Relaxed structures: amorphous Hf51La29Sc20 oxynitride with 50% N

A learned potential made each cell by melting and quenching, and DFT then relaxed it at 0 K.

A cell of the glass, with its volume free (Hf20La12N28O28Sc8), relaxed in r2SCAN+rVV10:
96
Lattice="11.1464 0 0 0 11.1464 0 0 0 11.1464" pbc="T T T"
Sc 6.856 0.521 0.146
O 5.347 7.621 0.074
N 7.633 5.22 0.203
La 10.37 0.681 0.255
Hf 6.029 3.325 0.389
O 10.341 5.16 0.381
Hf 3.307 6.966 0.544
N 3.054 9.189 0.523
N 1.749 0.864 0.569
N 4.598 5.011 0.563
N 5.074 1.489 0.673
N 8.041 2.39 0.664
O 0.395 9.428 0.773
O 9.351 7.839 1.108
Sc 1.031 4.282 1.273
Hf 6.346 6.283 1.401
O 1.552 6.321 1.471
Hf 8.903 4.079 1.587
O 10.724 3.001 1.753
Hf 8.36 9.555 1.775
Hf 1.796 10.489 1.89
Sc 0.161 7.763 2.002
La 4.904 9.155 2.124
N 6.767 11.006 2.196
O 6.993 8.023 2.287
N 9.688 10.968 2.431
N 5.608 3.316 2.518
Hf 4.01 4.564 2.601
N 4.38 6.702 2.621
Hf 5.227 1.247 2.723
O 2.239 3.694 2.877
N 3.701 11.081 2.976
N 7.578 5.499 3.125
Hf 8.304 1.133 3.279
O 8.733 3.132 3.478
N 1.374 8.759 3.523
O 1.174 0.266 3.696
O 10.222 7.274 3.795
La 0.2 2.307 3.981
O 8.207 9.325 4.06
Hf 6.622 3.958 4.212
Hf 8.159 7.28 4.153
N 6.597 1.547 4.586
Hf 4.552 6.827 4.649
O 4.216 8.92 4.576
N 4.7 4.741 4.65
La 10.453 9.915 4.661
Hf 2.689 10.315 4.706
O 0.592 4.944 4.847
Sc 0.928 6.969 4.85
N 9.432 0.933 5.076
O 6.346 7.518 5.223
La 6.136 10.092 5.376
O 2.8 6.71 5.627
La 2.545 4.004 5.769
O 1.18 2.223 6.122
O 7.434 3.945 6.083
La 9.725 4.977 6.144
O 3.893 0.007 6.216
Hf 8.043 1.961 6.186
N 8.668 7.063 6.234
O 1.241 10.37 6.214
O 0.427 7.166 6.811
O 9.606 2.956 7.119
Hf 6.825 7.381 7.343
La 10.669 0.845 7.515
N 6.32 9.323 7.517
O 9.554 9.779 7.472
Hf 2.93 7.158 7.699
O 2.417 5.023 7.795
Hf 9.895 7.875 7.834
Hf 2.465 10.816 7.824
N 4.898 6.748 7.932
N 7.853 0.951 7.963
La 5.429 1.203 8.143
N 3.087 9.069 8.496
O 9.536 5.456 8.635
Sc 7.825 10.029 8.773
N 3.281 1.225 9.048
N 8.055 7.802 9.041
N 0.869 10.759 9.184
La 8.51 3.363 9.277
La 4.266 4.73 9.302
La 0.653 5.365 9.38
Sc 5.006 8.71 9.418
N 6.039 3.17 9.464
O 10.738 2.282 9.606
N 10.887 7.63 9.711
N 2.574 6.854 9.824
N 5.654 10.601 9.95
Sc 1.621 1.966 10.007
Hf 1.34 8.951 10.107
Hf 9.092 6.748 10.551
O 1.925 3.868 10.69
Sc 3.798 0.21 10.853
O 8.431 10.361 10.985

A cell of the glass, with its volume free (Hf22La12N30O29Sc8), relaxed in r2SCAN+rVV10:
101
Lattice="11.3544 0 0 0 11.3544 0 0 0 11.3544" pbc="T T T"
N 1.325 3.011 0.037
N 6.953 3.191 0.237
O 7.48 8.548 0.178
O 4.111 4.886 0.328
Hf 10.92 10.534 0.396
N 2.618 7.614 0.501
Hf 2.606 9.772 0.523
N 6.457 11.175 0.576
Hf 3.311 3.045 0.652
O 0.258 5.242 1.3
N 4.674 9.236 1.428
O 9.977 7.451 1.462
O 4.908 2.009 1.599
Sc 1.036 7.211 1.612
N 2.932 0.044 1.705
N 0.738 9.372 1.674
N 9.608 3.287 1.778
Sc 9.401 5.466 1.765
Sc 7.226 9.386 1.981
N 9.189 10.341 2.022
Hf 4.929 11.249 2.026
Hf 9.407 1.091 2.057
N 0.021 1.072 2.233
Hf 0.418 3.095 2.159
La 4.325 6.842 2.197
O 7.352 5.473 2.343
O 2.532 3.244 2.545
La 6.628 3.347 2.706
Sc 10.303 8.887 2.911
O 2.225 6.663 3.143
O 6.344 7.973 3.169
La 1.483 11.073 3.441
O 6.233 10.626 3.466
N 8.409 1.746 3.786
O 9.768 5.449 3.815
O 4.691 4.698 4.151
Hf 3.424 3.001 4.33
N 0.192 3.34 4.254
La 7.684 6.526 4.387
Hf 9.449 3.418 4.467
O 8.904 8.71 4.51
Sc 5.327 9.118 4.617
N 0.428 9.059 4.717
O 3.468 9.892 4.743
O 5.015 1.875 4.837
La 0.677 5.673 4.81
O 7.595 4.28 5.045
La 8.02 11.101 5.033
O 2.46 1.339 5.091
O 5.46 7.295 5.573
O 2.844 4.015 5.927
Hf 4.11 5.802 5.921
Hf 4.031 0.202 6.01
Hf 10.309 8.581 6.078
Hf 2.004 8.966 6.132
N 5.883 10.272 6.237
N 10.443 6.619 6.43
La 0.611 2.393 6.518
O 9.672 2.979 6.453
N 2.483 6.981 6.466
La 6.305 3.199 6.605
O 7.663 1.155 6.843
O 0.655 4.641 7.214
O 9.427 10.031 7.196
N 2.57 10.688 7.234
N 5.021 5.097 7.561
N 0.533 8.722 7.601
N 4.646 1.084 7.821
La 6.229 7.869 7.877
Hf 6.403 0.015 7.996
La 9.453 5.103 7.959
Hf 0.856 6.609 7.961
Sc 8.93 1.922 8.245
O 10.71 0.861 8.267
O 7.64 3.68 8.521
La 3.113 3.797 8.451
O 1.793 1.886 8.647
Hf 10.946 10.19 8.644
Hf 2.995 0.237 8.956
O 8.001 6.857 9.02
N 6.653 9.758 9.194
N 7.475 1.082 9.546
N 1.926 5.486 9.485
N 10.453 3.37 9.565
N 10.829 6.574 9.555
N 5.189 7.295 9.984
Hf 0.269 1.71 10.118
La 6.576 5.211 10.236
O 3.825 10.216 10.211
O 4.092 2.173 10.319
N 9.904 9.477 10.275
N 1.074 10.981 10.321
Sc 3.39 6.456 10.477
Hf 0.235 4.883 10.595
Hf 9.255 7.398 10.59
Sc 8.082 10.671 10.577
Hf 5.523 9.112 10.819
Hf 6.008 1.584 10.909
N 8.952 5.275 11.092
N 9.82 1.017 11.224
Hf 8.947 3.141 11.154

A cell of the glass, with its volume free (Hf21La12N29O30Sc9), relaxed in r2SCAN+rVV10:
101
Lattice="11.3989 0 0 0 11.3989 0 0 0 11.3989" pbc="T T T"
N 9.151 6.218 0.081
O 7.677 0.557 0.185
O 2.911 2.767 0.341
N 10.298 9.586 0.347
N 7.477 8.544 0.438
Sc 9.403 1.818 0.564
N 3.971 7.97 0.621
O 1.222 0.76 0.891
N 6.534 5.878 0.997
Sc 10.9 5.423 1.062
Sc 5.843 0.428 1.222
La 4.634 4.332 1.206
O 10.876 3.244 1.337
Hf 8.546 10.169 1.333
N 1.144 6.732 1.523
O 3.925 10.826 1.64
Hf 3.093 1.281 1.724
Hf 8.094 7.023 1.887
N 5.06 2.071 2.069
O 9.442 0.618 2.245
Hf 3.124 7.392 2.498
O 6.794 10.827 2.594
La 11.207 8.468 2.744
O 9.802 6.178 2.78
N 3.884 5.597 3.01
N 8.804 9.044 3.001
La 0.068 1.714 3.212
N 2.622 1.823 3.572
O 4.492 8.563 3.639
Sc 6.368 9.131 3.586
O 7.06 7.186 3.705
N 1.828 8.264 3.896
O 0.383 10.831 3.932
Hf 4.904 1.933 4.167
La 8.331 0.261 4.359
La 2.317 4.516 4.475
La 2.886 10.329 4.461
O 6.887 2.016 4.631
N 11.3 3.989 4.562
Sc 9.923 5.478 4.709
La 5.46 6.006 4.842
O 10.222 1.473 5.154
O 4.481 3.479 5.258
O 6.815 10.007 5.34
N 4.373 0.598 5.647
O 8.171 5.246 5.799
O 3.136 6.443 5.815
N 10.894 7.058 5.774
Hf 1.472 7.691 5.842
Sc 11.265 11.133 5.806
La 8.485 8.311 5.876
O 1.232 9.717 6.241
Hf 11.335 3.059 6.336
O 1.138 1.224 6.414
O 9.39 10.509 6.464
Hf 3.195 1.904 6.748
La 6.947 3.045 6.688
N 1.94 3.659 6.714
O 6.369 7.545 6.668
O 3.652 9.356 6.987
O 5.614 5.04 7.15
La 5.468 10.69 7.405
Sc 7.45 6.073 7.737
O 10.231 1.864 7.775
La 4.241 7.288 7.82
N 10.969 4.587 7.934
Hf 10.866 6.697 7.944
N 1.541 7.584 8.002
N 4.694 2.497 8.229
N 8.971 7.369 8.2
Hf 1.868 9.748 8.244
N 2.841 0.36 8.324
N 7.507 1.097 8.286
Hf 9.252 11.287 8.328
Sc 0.696 1.169 8.5
O 7.936 4.219 8.573
Hf 1.646 4.445 8.594
N 11.394 10.665 8.72
Hf 5.031 4.495 8.99
Sc 9.686 3.28 9.113
N 1.767 2.629 9.401
N 3.322 5.413 9.391
O 8.515 9.861 9.369
N 6.299 6.185 9.589
Hf 3.626 1.632 9.711
O 4.97 8.923 9.666
O 11.048 7.443 9.875
Hf 6.843 1.713 10.095
Hf 9.222 8.123 10.25
N 10.795 1.439 10.429
N 2.013 9.721 10.433
N 5.02 0.417 10.65
O 5.761 3.474 10.603
O 0.581 4.703 10.704
La 1.815 7.122 10.698
N 8.383 3.067 10.83
Hf 7.624 4.997 10.813
Hf 0.248 10.801 10.89
Hf 5.829 7.515 11.121
Hf 3.888 9.88 11.123
Hf 0.874 2.754 11.255

A cell of the glass, with its volume free (Hf22La12N30O29Sc8), relaxed in r2SCAN+rVV10:
101
Lattice="11.3904 0 0 0 11.3904 0 0 0 11.3904" pbc="T T T"
O 1.826 4.448 0.093
La 2.875 10.31 0.446
O 1.885 1.439 0.499
La 5.833 8.065 0.548
La 6.354 11.387 0.66
N 8.049 4.593 0.897
O 10.813 3.024 0.951
La 10.116 8.884 0.959
N 10.423 6.306 1.068
N 9.701 0.458 1.217
Hf 8.861 2.731 1.34
N 5.031 5.901 1.274
N 8.028 7.773 1.591
Hf 0.292 0.845 1.683
O 4.74 9.956 1.665
N 0.886 10.257 1.893
O 5.212 1.373 2.172
La 4.204 3.299 2.246
La 0.822 5.257 2.279
Sc 8.793 5.921 2.42
N 7.246 10.688 2.942
O 2.067 3.318 3.134
Hf 9.04 0.134 3.281
O 8.433 2.245 3.26
Sc 5.21 6.148 3.309
Hf 7.75 8.647 3.442
O 9.924 9.628 3.521
N 11.364 1.349 3.577
O 5.847 8.04 3.575
Sc 5.235 11.25 3.564
N 10.342 4.576 3.694
Hf 0.854 9.243 3.7
N 0.365 7.25 3.951
N 5.563 4.28 4.077
O 2.736 8.969 4.305
O 3.266 0.72 4.414
N 8.457 6.787 4.368
Hf 1.751 2.046 4.624
Hf 10.175 2.713 4.656
N 3.703 6.401 4.732
O 5.993 1.309 5.045
Hf 10.374 6.209 4.979
Hf 6.799 3.093 5.099
O 9.234 0.441 5.26
Sc 4.683 8.225 5.256
O 5.041 10.246 5.279
O 8.004 9.252 5.427
O 0.696 10.076 5.627
Sc 2.947 10.426 5.728
Sc 10.024 9.769 5.829
N 3.013 3.23 5.878
O 8.654 3.217 5.874
Hf 4.306 4.929 5.996
N 0.229 2.527 6.2
Sc 4.303 1.603 6.332
La 1.892 7.289 6.307
Hf 7.868 7.386 6.376
O 0.121 5.368 6.642
La 7.242 11.107 6.615
N 5.85 6.628 6.664
N 10.021 7.798 6.672
N 5.862 3.519 6.96
N 2.752 0.463 7.151
Hf 1.625 3.865 7.235
N 3.717 8.84 7.186
N 8.509 5.647 7.512
N 2.967 5.476 7.579
O 9.601 10.448 7.648
O 5.389 0.528 7.748
La 0.6 0.538 7.918
N 7.113 8.797 7.933
Hf 6.595 5.192 8.049
La 9.31 3.149 8.071
Hf 10.404 6.38 8.084
Hf 5.288 8.001 8.355
O 0.884 7.263 8.585
Sc 3.892 10.754 8.631
O 8.237 1.202 8.658
N 1.834 2.884 9.052
Hf 8.808 9.177 9.055
La 6.186 2.002 9.328
O 1.989 10.448 9.406
O 7.417 4.096 9.602
N 10.612 4.719 9.601
O 10.708 1.743 9.712
N 5.62 6.286 9.692
Hf 0.868 8.89 9.716
O 9.483 7.366 9.809
La 2.909 5.891 9.987
O 4.662 9.087 9.991
N 10.638 10.027 10.178
N 4.302 0.59 10.353
Hf 9.304 0.36 10.474
Hf 3.154 2.202 10.542
Hf 0.359 3.351 10.532
N 7.911 10.21 10.549
Hf 9.358 5.669 10.948
N 4.701 3.467 10.955
Hf 6.094 4.882 11.207
O 1.848 8.099 11.183
O 7.825 1.784 11.3

A cell of the glass, with its volume free (Hf21La12N29O30Sc9), relaxed in r2SCAN+rVV10:
101
Lattice="11.2356 0 0 0 11.2356 0 0 0 11.2356" pbc="T T T"
Hf 3.204 5.362 0.034
Hf 6.92 6.21 0.192
N 0.108 1.542 0.331
O 7.904 10.105 0.327
Hf 3.792 11.112 0.365
N 8.025 1.628 0.579
N 1.797 10.174 0.553
Sc 9.522 0.193 0.778
N 9.873 4.185 0.821
O 2.553 7.187 0.912
O 8.549 7.374 0.862
Sc 0.197 8.997 1.041
Hf 0.49 3.57 1.164
Hf 6.301 1.028 1.493
Hf 4.278 8.263 1.458
Hf 8.167 3.474 1.704
N 5.746 7.003 1.827
N 5.177 10.15 1.763
N 3.462 4.599 1.912
N 3.322 0.963 2.02
Hf 1.203 0.495 2.069
O 5.993 2.87 2.162
N 10.507 10.567 2.338
La 9.786 6.271 2.487
La 7.368 8.979 2.536
Sc 5.505 4.85 2.612
N 7.572 5.19 2.661
N 0.483 4.979 2.836
Sc 1.885 6.607 2.943
N 0.344 7.971 2.863
N 1.125 2.339 2.953
Sc 3.207 2.746 2.957
O 7.3 0.165 3.118
O 3.468 8.218 3.326
N 9.083 2.891 3.521
La 4.145 10.595 3.917
O 1.571 10.701 3.865
Hf 10.962 9.506 3.989
Hf 11.014 3.455 4.054
O 9.174 8.479 4.378
Hf 8.255 1.233 4.515
O 5.334 4.649 4.643
O 5.924 8.891 4.609
O 3.801 2.015 4.789
O 2.162 6.565 5.005
La 7.783 4.527 5.08
La 4.588 6.887 5.065
N 6.823 2.389 5.458
O 10.366 4.942 5.473
O 1.065 3.234 5.645
O 10.244 1.496 5.666
La 1.586 0.919 5.799
O 0.093 9.934 6.067
N 8.139 0.01 6.215
Hf 4.744 3.088 6.198
Hf 1.513 5.089 6.294
O 3.428 10.498 6.253
La 9.904 7.201 6.394
La 7.09 9.074 6.54
O 7.746 6.477 6.588
N 3.466 4.744 6.659
La 2.128 8.616 6.889
Sc 10.622 3.012 7.097
O 0.712 6.736 7.315
Hf 9.856 11.058 7.318
Hf 7.509 1.79 7.359
O 3.112 2.061 7.405
N 4.723 7.543 7.483
N 8.656 3.478 7.709
O 9.275 9.148 7.72
O 5.612 1.915 7.971
O 5.898 4.507 7.968
N 0.768 4.183 8.166
N 0.187 1.305 8.285
Hf 4.183 5.594 8.33
La 4.085 0.007 8.379
Sc 7.741 5.409 8.445
O 6.195 9.953 8.654
O 9.754 6.218 8.802
N 1.819 9.85 8.798
N 8.573 0.741 8.858
Hf 2.184 2.873 8.972
Hf 0.519 5.931 9.288
N 2.501 6.663 9.293
Hf 5.424 8.139 9.321
N 7.191 7.178 9.598
Sc 5.657 3.107 9.817
N 3.772 3.944 9.75
Hf 0.8 0.15 9.967
O 2.651 1.114 10.033
La 9.423 2.811 10.016
La 9.197 8.337 9.988
Sc 7.129 11.186 10.077
Hf 2.23 8.475 10.27
O 4.902 6.361 10.51
N 7.205 4.319 10.636
N 4.151 9.167 10.602
O 0.237 7.604 10.694
O 10.513 10.209 10.698
N 5.418 0.988 10.759
O 1.304 4.578 10.824

A cell of the glass, with its volume free (Hf20La12N28O28Sc8), relaxed in r2SCAN+rVV10:
96
Lattice="11.1684 0 0 0 11.1684 0 0 0 11.1684" pbc="T T T"
N 4.138 7.097 0.247
N 2.06 4.509 0.42
Hf 6.441 0.046 0.531
N 8.252 1.345 0.457
La 1.281 0.238 0.79
N 5.422 4.192 0.809
N 10.401 10.344 0.796
N 6.9 6.856 0.935
N 4.759 10.007 0.884
N 11.13 2.409 0.977
N 7.513 9.518 1.341
O 3.108 1.896 1.543
N 8.282 3.952 1.613
Hf 3.151 5.751 1.669
Hf 5.412 8.18 1.701
Hf 9.377 2.201 1.909
Hf 1.426 3.223 2.124
La 9.935 5.831 2.132
O 10.388 8.112 2.125
O 5.86 1.153 2.218
Hf 6.71 5.271 2.308
Sc 4.734 2.848 2.369
O 1.522 6.571 2.486
Hf 9.187 9.828 2.526
O 2.402 9.913 2.48
Sc 4.186 10.826 2.677
N 4.883 6.544 3.028
Sc 1.207 8.5 3.143
N 3.045 4.205 3.163
O 1.218 1.381 3.326
N 9.226 0.747 3.39
N 11.117 4.117 3.439
O 5.295 9.251 3.578
N 5.852 3.858 3.891
N 7.879 6.074 3.905
O 11.151 9.805 4.074
O 8.232 9.285 4.314
O 4.506 0.769 4.429
Sc 6.859 7.954 4.363
Hf 10.898 0.548 4.494
Hf 4.357 5.168 4.483
Sc 1.38 5.605 4.535
La 6.956 1.24 4.558
O 1.649 7.622 4.917
La 2.676 2.001 5.051
Hf 10.227 3.629 5.256
Hf 7.216 4.806 5.348
N 8.268 3.028 5.541
N 0.332 2.141 5.897
N 2.72 4.568 5.908
O 11.16 5.237 5.976
La 4.479 9.932 5.964
O 2.401 11.004 6.078
N 5.416 5.433 6.23
O 10.032 10.934 6.221
O 6.336 8.196 6.3
O 6.47 11.08 6.432
La 0.636 9.142 6.471
O 9.917 7.985 6.99
La 8.255 9.613 7.1
O 8.015 5.201 7.185
Hf 1.173 3.945 7.263
Sc 4.385 3.976 7.404
O 6.032 2.674 7.57
Hf 10.459 1.176 7.723
Hf 5.445 6.9 7.677
Hf 8.128 3.156 7.768
N 10.218 3.324 7.832
N 2.643 2.691 8.029
O 3.817 8.049 7.974
Sc 2.432 0.62 8.099
O 0.693 10.834 8.097
O 4.365 11.036 8.094
N 8.404 1.036 8.253
La 9.517 6.358 8.443
Hf 6.231 0.734 8.502
O 0.73 5.28 8.702
N 4.46 5.28 8.981
N 6.757 7.116 9.231
O 8.066 3.999 9.703
La 2.382 6.461 9.659
N 9.367 8.852 9.732
N 6.751 10.244 9.748
O 10.76 1.299 9.756
La 3.864 9.573 9.986
O 2.696 0.5 10.123
N 5.757 1.664 10.343
La 10.692 3.686 10.262
Sc 9.309 0.05 10.353
La 3.598 2.767 10.43
O 1.467 8.583 10.458
Hf 5.652 5.932 10.604
Hf 7.554 8.518 10.555
O 10.376 6.36 10.985
Hf 7.124 3.034 11.146
Hf 10.775 8.426 11.154
